Relaxed structures from a DFT study of SiBr2N(CH3)2 adsorbed on Si-terminated tetragonal MoSi2(112)

They can include metastable forms and reference structures, such as a clean host or a free molecule. Learned potentials proposed many of the starting structures, and made any amorphous part.

A slab (Br2C2H6Mo24NSi61), relaxed in rev-vdW-DF2 with the first 48 atoms held:
96
Lattice="12.8556 0 0 -3.222 9.6417 0 0 0 25" pbc="T T F"
Si 3.178 3.18 6
Si 9.606 3.18 6
Si -0.039 6.394 6
Si 6.389 6.394 6
Si 3.172 9.608 6
Si 9.6 9.608 6
Si 5.609 2.397 6.673
Si 12.036 2.397 6.673
Si 2.392 5.611 6.673
Si 8.82 5.611 6.673
Si -0.825 8.825 6.673
Si 5.603 8.825 6.673
Mo 1.581 1.583 7.321
Mo 8.009 1.583 7.321
Mo 4.793 4.797 7.321
Mo 11.22 4.797 7.321
Mo 1.576 8.011 7.321
Mo 8.004 8.011 7.321
Si 3.982 0.769 7.968
Si 10.41 0.769 7.968
Si 0.765 3.983 7.968
Si 7.193 3.983 7.968
Si 3.977 7.197 7.968
Si 10.404 7.197 7.968
Si 3.196 3.199 8.641
Si 9.624 3.199 8.641
Si -0.02 6.413 8.641
Si 6.407 6.413 8.641
Si 3.191 9.627 8.641
Si 9.619 9.627 8.641
Mo 5.597 2.385 9.289
Mo 12.024 2.385 9.289
Mo 2.38 5.599 9.289
Mo 8.808 5.599 9.289
Mo -0.836 8.813 9.289
Mo 5.591 8.813 9.289
Si 1.57 1.571 9.937
Si 7.997 1.571 9.937
Si 4.781 4.785 9.937
Si 11.209 4.785 9.937
Si 1.564 7.999 9.937
Si 7.992 7.999 9.937
Si 4 0.787 10.609
Si 10.428 0.787 10.609
Si 0.784 4.001 10.609
Si 7.212 4.001 10.609
Si 3.995 7.215 10.609
Si 10.423 7.215 10.609
Mo 3.189 3.197 11.263
Mo 9.615 3.189 11.263
Mo -0.029 6.403 11.261
Mo 6.386 6.411 11.29
Mo 3.19 9.598 11.269
Mo 9.613 9.61 11.257
Si 12.042 2.404 11.848
Si 2.371 5.622 11.823
Si 5.597 8.847 11.848
Si 5.62 2.392 11.862
Si 8.821 5.605 11.862
Si -0.825 8.828 11.855
Si 1.58 1.562 12.735
Si 8.027 1.563 12.746
Si 4.81 4.776 12.721
Si 11.224 4.778 12.729
Si 8.049 8.012 12.661
Si 1.572 8.002 12.755
Mo 4.02 0.809 13.163
Mo 10.47 0.804 13.159
Mo 0.79 4.013 13.161
Mo 7.241 4.011 13.176
Mo -2.414 7.235 13.176
Mo 4.026 7.254 13.293
Si 3.196 9.622 13.832
Si 3.236 3.124 13.854
Si 9.647 3.123 13.864
Si 6.451 6.331 13.852
Si -0.003 6.385 13.859
Si 9.643 9.582 13.862
Si 2.572 5.422 14.25
Si -0.629 2.312 14.332
Si 9.093 5.467 14.349
Si 5.793 2.328 14.376
Si 6.037 8.656 14.369
Si -0.646 8.765 14.353
Si 4.098 7.332 15.79
H 7.615 0.662 16.243
N 5.562 8.514 16.25
H 7.012 6.993 16.641
C 8.422 0.199 16.824
H 9.307 0.853 16.778
Br 4.593 5.44 17.015
C 6.699 7.964 17.041
Br 2.354 8.153 17.023
H 7.543 8.67 16.979
H 8.095 0.074 17.866
H 6.396 7.84 18.09

A slab (Br2C2H6Mo24NSi61), relaxed in rev-vdW-DF2 with the first 48 atoms held:
96
Lattice="12.8556 0 0 -3.222 9.6417 0 0 0 25" pbc="T T F"
Si 3.178 3.18 6
Si 9.606 3.18 6
Si -0.039 6.394 6
Si 6.389 6.394 6
Si 3.172 9.608 6
Si 9.6 9.608 6
Si 5.609 2.397 6.673
Si 12.036 2.397 6.673
Si 2.392 5.611 6.673
Si 8.82 5.611 6.673
Si -0.825 8.825 6.673
Si 5.603 8.825 6.673
Mo 1.581 1.583 7.321
Mo 8.009 1.583 7.321
Mo 4.793 4.797 7.321
Mo 11.22 4.797 7.321
Mo 1.576 8.011 7.321
Mo 8.004 8.011 7.321
Si 3.982 0.769 7.968
Si 10.41 0.769 7.968
Si 0.765 3.983 7.968
Si 7.193 3.983 7.968
Si 3.977 7.197 7.968
Si 10.404 7.197 7.968
Si 3.196 3.199 8.641
Si 9.624 3.199 8.641
Si -0.02 6.413 8.641
Si 6.407 6.413 8.641
Si 3.191 9.627 8.641
Si 9.619 9.627 8.641
Mo 5.597 2.385 9.289
Mo 12.024 2.385 9.289
Mo 2.38 5.599 9.289
Mo 8.808 5.599 9.289
Mo -0.836 8.813 9.289
Mo 5.591 8.813 9.289
Si 1.57 1.571 9.937
Si 7.997 1.571 9.937
Si 4.781 4.785 9.937
Si 11.209 4.785 9.937
Si 1.564 7.999 9.937
Si 7.992 7.999 9.937
Si 4 0.787 10.609
Si 10.428 0.787 10.609
Si 0.784 4.001 10.609
Si 7.212 4.001 10.609
Si 3.995 7.215 10.609
Si 10.423 7.215 10.609
Mo 3.188 3.186 11.267
Mo 9.618 3.2 11.265
Mo -0.043 6.406 11.296
Mo 6.402 6.401 11.269
Mo 3.178 9.612 11.261
Mo 9.618 9.597 11.264
Si 5.608 2.406 11.848
Si 8.806 5.628 11.833
Si -0.84 8.853 11.846
Si 12.049 2.388 11.863
Si 2.392 5.604 11.865
Si 5.605 8.825 11.852
Si 1.609 1.571 12.736
Si 8.007 1.551 12.713
Si 4.806 4.778 12.728
Si 11.232 4.764 12.701
Si 1.636 7.998 12.654
Si 7.997 7.988 12.75
Mo 4.049 0.822 13.17
Mo 10.454 0.8 13.153
Mo 0.808 4.014 13.178
Mo 7.232 4.015 13.171
Mo 4.019 7.239 13.175
Mo -2.421 7.251 13.299
Si 9.642 3.081 13.829
Si -3.215 9.627 13.815
Si 3.225 3.132 13.871
Si -0.004 6.289 13.887
Si 6.437 6.359 13.869
Si 3.227 9.574 13.866
Si 5.863 2.289 14.324
Si 9.108 5.334 14.332
Si -0.318 8.603 14.284
Si 5.82 8.734 14.343
Si -0.583 2.282 14.375
Si 2.687 5.465 14.351
Si 10.05 7.344 15.754
H -1.496 4.784 16.121
N 9.386 5.6 16.244
H 10.103 3.66 16.724
C 10.462 4.701 16.75
H 7.364 6.066 16.718
Br 8.543 8.664 16.868
H 7.86 4.38 17.042
C 8.178 5.433 17.089
Br -0.99 7.711 17.18
H 10.717 4.981 17.782
H 8.41 5.709 18.128

A slab (Br2C2H6Mo24NSi61), relaxed in rev-vdW-DF2 with the first 48 atoms held:
96
Lattice="12.8556 0 0 -3.222 9.6417 0 0 0 25" pbc="T T F"
Si 3.178 3.18 6
Si 9.606 3.18 6
Si -0.039 6.394 6
Si 6.389 6.394 6
Si 3.172 9.608 6
Si 9.6 9.608 6
Si 5.609 2.397 6.673
Si 12.036 2.397 6.673
Si 2.392 5.611 6.673
Si 8.82 5.611 6.673
Si -0.825 8.825 6.673
Si 5.603 8.825 6.673
Mo 1.581 1.583 7.321
Mo 8.009 1.583 7.321
Mo 4.793 4.797 7.321
Mo 11.22 4.797 7.321
Mo 1.576 8.011 7.321
Mo 8.004 8.011 7.321
Si 3.982 0.769 7.968
Si 10.41 0.769 7.968
Si 0.765 3.983 7.968
Si 7.193 3.983 7.968
Si 3.977 7.197 7.968
Si 10.404 7.197 7.968
Si 3.196 3.199 8.641
Si 9.624 3.199 8.641
Si -0.02 6.413 8.641
Si 6.407 6.413 8.641
Si 3.191 9.627 8.641
Si 9.619 9.627 8.641
Mo 5.597 2.385 9.289
Mo 12.024 2.385 9.289
Mo 2.38 5.599 9.289
Mo 8.808 5.599 9.289
Mo -0.836 8.813 9.289
Mo 5.591 8.813 9.289
Si 1.57 1.571 9.937
Si 7.997 1.571 9.937
Si 4.781 4.785 9.937
Si 11.209 4.785 9.937
Si 1.564 7.999 9.937
Si 7.992 7.999 9.937
Si 4 0.787 10.609
Si 10.428 0.787 10.609
Si 0.784 4.001 10.609
Si 7.212 4.001 10.609
Si 3.995 7.215 10.609
Si 10.423 7.215 10.609
Mo 3.19 3.2 11.265
Mo 9.616 3.186 11.267
Mo -0.026 6.401 11.269
Mo 6.385 6.406 11.295
Mo 3.19 9.597 11.264
Mo 9.606 9.612 11.261
Si 12.036 2.406 11.848
Si 2.378 5.628 11.834
Si 5.589 8.853 11.846
Si 5.621 2.388 11.863
Si 8.82 5.604 11.865
Si -0.823 8.825 11.851
Si 1.579 1.551 12.713
Si 8.037 1.571 12.736
Si 4.805 4.764 12.701
Si 11.233 4.778 12.729
Si 8.063 7.998 12.654
Si 1.57 7.987 12.75
Mo 4.027 0.8 13.153
Mo 10.477 0.822 13.17
Mo 0.804 4.014 13.171
Mo 7.237 4.014 13.178
Mo -2.409 7.239 13.175
Mo 4.008 7.25 13.299
Si 3.214 3.079 13.829
Si 3.213 9.626 13.815
Si 9.652 3.133 13.872
Si 6.425 6.289 13.886
Si 0.009 6.358 13.869
Si 9.654 9.574 13.867
Si -0.564 2.289 14.325
Si 2.685 5.332 14.332
Si 6.111 8.603 14.284
Si -0.607 8.734 14.342
Si 5.846 2.281 14.376
Si 9.113 5.466 14.351
Si 3.624 7.341 15.754
H 4.939 4.781 16.115
N 2.966 5.595 16.243
H 3.686 3.657 16.721
C 4.044 4.698 16.747
H 0.938 6.044 16.711
Br 2.117 8.656 16.871
H 1.451 4.364 17.047
C 1.757 5.422 17.087
Br 5.443 7.713 17.175
H 4.301 4.979 17.778
H 1.985 5.709 18.124

A slab (Br2C2H6Mo24NSi61), relaxed in rev-vdW-DF2 with the first 48 atoms held:
96
Lattice="12.8556 0 0 -3.222 9.6417 0 0 0 25" pbc="T T F"
Si 3.178 3.18 6
Si 9.606 3.18 6
Si -0.039 6.394 6
Si 6.389 6.394 6
Si 3.172 9.608 6
Si 9.6 9.608 6
Si 5.609 2.397 6.673
Si 12.036 2.397 6.673
Si 2.392 5.611 6.673
Si 8.82 5.611 6.673
Si -0.825 8.825 6.673
Si 5.603 8.825 6.673
Mo 1.581 1.583 7.321
Mo 8.009 1.583 7.321
Mo 4.793 4.797 7.321
Mo 11.22 4.797 7.321
Mo 1.576 8.011 7.321
Mo 8.004 8.011 7.321
Si 3.982 0.769 7.968
Si 10.41 0.769 7.968
Si 0.765 3.983 7.968
Si 7.193 3.983 7.968
Si 3.977 7.197 7.968
Si 10.404 7.197 7.968
Si 3.196 3.199 8.641
Si 9.624 3.199 8.641
Si -0.02 6.413 8.641
Si 6.407 6.413 8.641
Si 3.191 9.627 8.641
Si 9.619 9.627 8.641
Mo 5.597 2.385 9.289
Mo 12.024 2.385 9.289
Mo 2.38 5.599 9.289
Mo 8.808 5.599 9.289
Mo -0.836 8.813 9.289
Mo 5.591 8.813 9.289
Si 1.57 1.571 9.937
Si 7.997 1.571 9.937
Si 4.781 4.785 9.937
Si 11.209 4.785 9.937
Si 1.564 7.999 9.937
Si 7.992 7.999 9.937
Si 4 0.787 10.609
Si 10.428 0.787 10.609
Si 0.784 4.001 10.609
Si 7.212 4.001 10.609
Si 3.995 7.215 10.609
Si 10.423 7.215 10.609
Mo 3.192 3.188 11.261
Mo 9.615 3.196 11.261
Mo -0.04 6.408 11.276
Mo 6.405 6.407 11.267
Mo 3.176 9.617 11.262
Mo 9.61 9.598 11.262
Si 5.611 2.402 11.845
Si 8.84 5.604 11.831
Si 12.053 2.389 11.864
Si 2.385 5.608 11.86
Si 5.607 8.827 11.857
Si -0.855 8.861 11.859
Si 8.009 1.581 12.724
Si 4.791 4.782 12.706
Si 1.612 8.008 12.651
Si 7.999 8.027 12.734
Si 1.576 1.558 12.799
Si 11.208 4.782 12.762
Mo 4.049 0.831 13.168
Mo 10.441 0.804 13.162
Mo 0.816 4.013 13.165
Mo 7.226 4.013 13.164
Mo 4.008 7.246 13.179
Mo -2.404 7.239 13.303
Si 6.343 6.427 13.83
Si 12.841 0.009 13.864
Si 3.212 3.163 13.856
Si 9.609 3.215 13.853
Si 0.034 6.313 13.854
Si 3.183 9.627 13.854
Si 5.723 2.42 14.338
Si 8.635 5.786 14.342
Si -0.369 8.651 14.303
Si -0.817 2.489 14.371
Si 2.622 5.503 14.358
Si 5.57 8.991 14.358
Si 10.432 7.063 15.812
N 8.859 6.016 16.256
H 7.6 7.742 16.328
H 9.836 4.15 16.599
H 6.815 6.197 16.788
H 8.079 4.176 16.946
C 7.74 6.792 16.858
C 9.018 4.747 17.017
Br -0.79 5.92 16.966
Br -2.623 8.891 17.201
H 7.97 7.002 17.913
H 9.241 4.976 18.07

A slab (Br2C2H6Mo24NSi61), relaxed in rev-vdW-DF2 with the first 48 atoms held:
96
Lattice="12.8556 0 0 -3.222 9.6417 0 0 0 25" pbc="T T F"
Si 3.178 3.18 6
Si 9.606 3.18 6
Si -0.039 6.394 6
Si 6.389 6.394 6
Si 3.172 9.608 6
Si 9.6 9.608 6
Si 5.609 2.397 6.673
Si 12.036 2.397 6.673
Si 2.392 5.611 6.673
Si 8.82 5.611 6.673
Si -0.825 8.825 6.673
Si 5.603 8.825 6.673
Mo 1.581 1.583 7.321
Mo 8.009 1.583 7.321
Mo 4.793 4.797 7.321
Mo 11.22 4.797 7.321
Mo 1.576 8.011 7.321
Mo 8.004 8.011 7.321
Si 3.982 0.769 7.968
Si 10.41 0.769 7.968
Si 0.765 3.983 7.968
Si 7.193 3.983 7.968
Si 3.977 7.197 7.968
Si 10.404 7.197 7.968
Si 3.196 3.199 8.641
Si 9.624 3.199 8.641
Si -0.02 6.413 8.641
Si 6.407 6.413 8.641
Si 3.191 9.627 8.641
Si 9.619 9.627 8.641
Mo 5.597 2.385 9.289
Mo 12.024 2.385 9.289
Mo 2.38 5.599 9.289
Mo 8.808 5.599 9.289
Mo -0.836 8.813 9.289
Mo 5.591 8.813 9.289
Si 1.57 1.571 9.937
Si 7.997 1.571 9.937
Si 4.781 4.785 9.937
Si 11.209 4.785 9.937
Si 1.564 7.999 9.937
Si 7.992 7.999 9.937
Si 4 0.787 10.609
Si 10.428 0.787 10.609
Si 0.784 4.001 10.609
Si 7.212 4.001 10.609
Si 3.995 7.215 10.609
Si 10.423 7.215 10.609
Mo 3.184 3.184 11.261
Mo 9.623 3.169 11.264
Mo -0.028 6.4 11.267
Mo 6.401 6.413 11.265
Mo 3.185 9.615 11.269
Mo 9.596 9.62 11.295
Si 12.021 2.425 11.846
Si 2.392 5.62 11.848
Si 5.589 8.842 11.833
Si 5.61 2.398 11.852
Si 8.832 5.601 11.863
Si -0.825 8.818 11.865
Si 1.641 1.57 12.654
Si 8.003 1.56 12.75
Si 4.79 4.765 12.714
Si 11.248 4.785 12.736
Si 1.589 7.992 12.729
Si 8.016 7.978 12.7
Mo 4.025 0.81 13.175
Mo 0.833 4.035 13.17
Mo 7.238 4.014 13.153
Mo -2.408 7.228 13.178
Mo 4.015 7.228 13.171
Mo 10.441 0.822 13.299
Si 9.646 3.198 13.815
Si 6.426 6.294 13.829
Si 3.232 3.146 13.866
Si 0.008 6.346 13.871
Si 9.635 9.502 13.887
Si 3.221 9.573 13.869
Si -0.313 2.175 14.284
Si 5.825 2.306 14.343
Si 2.646 5.503 14.325
Si 5.892 8.547 14.332
Si 9.057 5.496 14.375
Si -0.53 8.679 14.351
Si 10.057 0.914 15.754
H 8.142 7.994 16.124
N 6.17 8.812 16.244
H 6.883 6.871 16.724
H 4.148 9.283 16.718
C 7.243 7.912 16.751
Br 8.552 2.235 16.869
H 4.639 7.594 17.037
C 4.959 8.646 17.087
Br 11.874 1.278 17.179
H 7.496 8.192 17.785
H 5.192 8.919 18.127
